Relaxed structures: Ba2Sr4TiO8

In Ba2Sr4TiO8, every Sr atom was replaced by Ca or Pb. Each began in the structure of Ba2Sr4TiO8, and the atoms and the lattice relaxed within its symmetry.

Ba2Sr4TiO8 (I4/mmm), unstable to distortion according to a learned potential, relaxed in r2SCAN (VASP):
{"group": "I4/mmm", "cell": {"a": 7.241, "c": 10.342}, "sites": [["Ba", "4c", 0, 0.5, 0], ["O", "4d", 0, 0.5, 0.25], ["O", "4e", 0, 0, 0.2049], ["O", "8h", 0.1966, 0.1966, 0], ["Sr", "8f", 0.25, 0.25, 0.25], ["Ti", "2a", 0, 0, 0]]}

Ba2Sr4TiO8 (I4/mmm), unstable to distortion according to a learned potential, relaxed in LDA+U (Quantum ESPRESSO):
{"group": "I4/mmm", "cell": {"a": 7.128, "c": 10.192}, "sites": [["Ba", "4c", 0, 0.5, 0], ["O", "4d", 0, 0.5, 0.25], ["O", "4e", 0, 0, 0.2057], ["O", "8h", 0.198, 0.198, 0], ["Sr", "8f", 0.25, 0.25, 0.25], ["Ti", "2a", 0, 0, 0]]}

Ba2Sr4TiO8 (I4/mmm), unstable to distortion according to a learned potential, relaxed in LAK (VASP):
{"group": "I4/mmm", "cell": {"a": 7.305, "c": 10.43}, "sites": [["Ba", "4c", 0, 0.5, 0], ["O", "4d", 0, 0.5, 0.25], ["O", "4e", 0, 0, 0.2046], ["O", "8h", 0.1964, 0.1964, 0], ["Sr", "8f", 0.25, 0.25, 0.25], ["Ti", "2a", 0, 0, 0]]}

Ba2Sr4TiO8 (I4/mmm), unstable to distortion according to a learned potential, relaxed in WC (SIESTA):
{"group": "I4/mmm", "cell": {"a": 7.18, "c": 10.266}, "sites": [["Ba", "4c", 0, 0.5, 0], ["O", "4d", 0, 0.5, 0.25], ["O", "4e", 0, 0, 0.2058], ["O", "8h", 0.1981, 0.1981, 0], ["Sr", "8f", 0.25, 0.25, 0.25], ["Ti", "2a", 0, 0, 0]]}

Ba2Ca4TiO8 (I4/mmm), unstable to distortion according to a learned potential, relaxed in PBEsol (VASP):
{"group": "I4/mmm", "cell": {"a": 6.938, "c": 10.038}, "sites": [["Ba", "4c", 0, 0.5, 0], ["Ca", "8f", 0.25, 0.25, 0.25], ["O", "4d", 0, 0.5, 0.25], ["O", "4e", 0, 0, 0.2137], ["O", "8h", 0.2007, 0.2007, 0], ["Ti", "2a", 0, 0, 0]]}

Ba2Ca4TiO8 (I4/mmm), unstable to distortion according to a learned potential, relaxed in LDA+U (Quantum ESPRESSO):
{"group": "I4/mmm", "cell": {"a": 6.895, "c": 9.965}, "sites": [["Ba", "4c", 0, 0.5, 0], ["Ca", "8f", 0.25, 0.25, 0.25], ["O", "4d", 0, 0.5, 0.25], ["O", "4e", 0, 0, 0.2142], ["O", "8h", 0.201, 0.201, 0], ["Ti", "2a", 0, 0, 0]]}

Ba2Pb4TiO8 (I4/mmm), unstable to distortion according to a learned potential, relaxed in PBEsol (VASP):
{"group": "I4/mmm", "cell": {"a": 7.222, "c": 10.346}, "sites": [["Ba", "4c", 0, 0.5, 0], ["O", "4d", 0, 0.5, 0.25], ["O", "4e", 0, 0, 0.2], ["O", "8h", 0.1966, 0.1966, 0], ["Pb", "8f", 0.25, 0.25, 0.25], ["Ti", "2a", 0, 0, 0]]}

Ba2Pb4TiO8 (I4/mmm), unstable to distortion according to a learned potential, relaxed in LDA+U (Quantum ESPRESSO):
{"group": "I4/mmm", "cell": {"a": 7.173, "c": 10.276}, "sites": [["Ba", "4c", 0, 0.5, 0], ["O", "4d", 0, 0.5, 0.25], ["O", "4e", 0, 0, 0.2008], ["O", "8h", 0.1968, 0.1968, 0], ["Pb", "8f", 0.25, 0.25, 0.25], ["Ti", "2a", 0, 0, 0]]}

Ba2Pb4TiO8 (I4/mmm), unstable to distortion according to a learned potential, relaxed in LAK (VASP):
{"group": "I4/mmm", "cell": {"a": 7.353, "c": 10.547}, "sites": [["Ba", "4c", 0, 0.5, 0], ["O", "4d", 0, 0.5, 0.25], ["O", "4e", 0, 0, 0.1984], ["O", "8h", 0.1953, 0.1953, 0], ["Pb", "8f", 0.25, 0.25, 0.25], ["Ti", "2a", 0, 0, 0]]}

Ba2Pb4TiO8 (I4/mmm), unstable to distortion according to a learned potential, relaxed in WC (SIESTA):
{"group": "I4/mmm", "cell": {"a": 7.239, "c": 10.348}, "sites": [["Ba", "4c", 0, 0.5, 0], ["O", "4d", 0, 0.5, 0.25], ["O", "4e", 0, 0, 0.2001], ["O", "8h", 0.1966, 0.1966, 0], ["Pb", "8f", 0.25, 0.25, 0.25], ["Ti", "2a", 0, 0, 0]]}

Ba2Ca4TiO8 (I4/mmm), held on the lattice of Ba2Sr4TiO8, relaxed in r2SCAN (VASP):
{"group": "I4/mmm", "cell": {"a": 7.241, "c": 10.342}, "sites": [["Ba", "4c", 0, 0.5, 0], ["Ca", "8f", 0.25, 0.25, 0.25], ["O", "4d", 0, 0.5, 0.25], ["O", "4e", 0, 0, 0.211], ["O", "8h", 0.1961, 0.1961, 0], ["Ti", "2a", 0, 0, 0]]}

Ba2Ca4TiO8 (I4/mmm), held on the lattice of Ba2Sr4TiO8, relaxed in PBEsol (VASP):
{"group": "I4/mmm", "cell": {"a": 7.183, "c": 10.27}, "sites": [["Ba", "4c", 0, 0.5, 0], ["Ca", "8f", 0.25, 0.25, 0.25], ["O", "4d", 0, 0.5, 0.25], ["O", "4e", 0, 0, 0.2109], ["O", "8h", 0.1971, 0.1971, 0], ["Ti", "2a", 0, 0, 0]]}

Ba2Ca4TiO8 (I4/mmm), held on the lattice of Ba2Sr4TiO8, relaxed in LDA+U (Quantum ESPRESSO):
{"group": "I4/mmm", "cell": {"a": 7.128, "c": 10.192}, "sites": [["Ba", "4c", 0, 0.5, 0], ["Ca", "8f", 0.25, 0.25, 0.25], ["O", "4d", 0, 0.5, 0.25], ["O", "4e", 0, 0, 0.2112], ["O", "8h", 0.1977, 0.1977, 0], ["Ti", "2a", 0, 0, 0]]}
